Computed properties of Y2Ag (I4/mcm)

Y2Ag was built from Ca2Ag (I4/mcm; itself a constructed crystal) by replacing Ca by Y.

The DFT code relaxed the cell in r2SCAN, with the DFT code's soft PAW datasets, plane waves to 500 eV, Gaussian smearing of 0.1 eV. A copy was also relaxed with the hybrid HSE06.

Computing times, on virtual CPUs of a shared AMD EPYC server
Method | k-points | One run
r2SCAN | 7×7×7 | 31 s on 1 CPU
r2SCAN+SOC | 7×7×7 | 54 s on 2 CPUs
HSE06 | 6×6×6 | 68 s on 4 CPUs
One run is the wall time to compute the 6-atom cell from scratch, at fixed geometry with those k-points, plus any analysis of its bands, orbitals and charges, which differs between methods.

The plasma energy is the unscreened one, from the bands' slopes on the Fermi surface, which was sampled on a fine grid of its own, and not on the k-mesh. It is not the plasmon's energy, which is shifted by transitions between bands. Among metals that have been measured, Drude fits to optical data mostly come within 10% of such values for simple and noble metals. They are up to about 40% lower for transition metals and their compounds, and lower still for strongly correlated ones. The mean over directions is a root mean square. The product ρλ of resistivity and mean free path follows from the Fermi surface alone, which was sampled on a fine grid of its own, and not on the k-mesh. It assumes one mean free path λ for all electrons, and gives neither ρ nor λ by itself. The smaller it is, the less resistivity a thin film's or wire's surfaces add. As a guide to real films it is rough: among metals that have been measured, fits to resistivity against thickness match it for some, and are larger for most, at times tenfold. The mean over directions is a harmonic one, and can be far from the value in any one direction: here the values in the basal plane and along c differ by a factor of up to 1.5. HSE06 tends to make a metal's bands too wide and its moments too large, so a GGA is often nearer to measurement.

Method | Formation energy (eV/atom) | Volume per atom (Å³) | Drude plasma energy (mean over directions), in eV | Resistivity times mean free path, ρλ (mean over directions), in 10⁻¹⁶ Ω m²
r2SCAN | −0.163 | 27.74 | 2.68 | 13.5
HSE06 | −0.154 | 28.30 | n/a | n/a

It has no band gap in r2SCAN, and the states at the Fermi level are mainly Y d. It has none in HSE06 either.

At 0 K, r2SCAN finds no imaginary vibration at the zone centre, though PBEsol in a DFT program finds an imaginary vibration in a supercell of 162 atoms, which may only come from too few k-points.

The crystal is tetragonal (I4/mcm). Its primitive cell in extended XYZ format, in Å:
6
Lattice="-3.6479 3.6479 3.127 3.6479 -3.6479 3.127 3.6479 3.6479 -3.127" pbc="T T T"
Y 1.216 4.864 0
Y 2.432 -1.216 3.127
Y 2.432 1.216 0
Y 1.216 2.432 3.127
Ag 0 0 1.564
Ag 0 0 4.691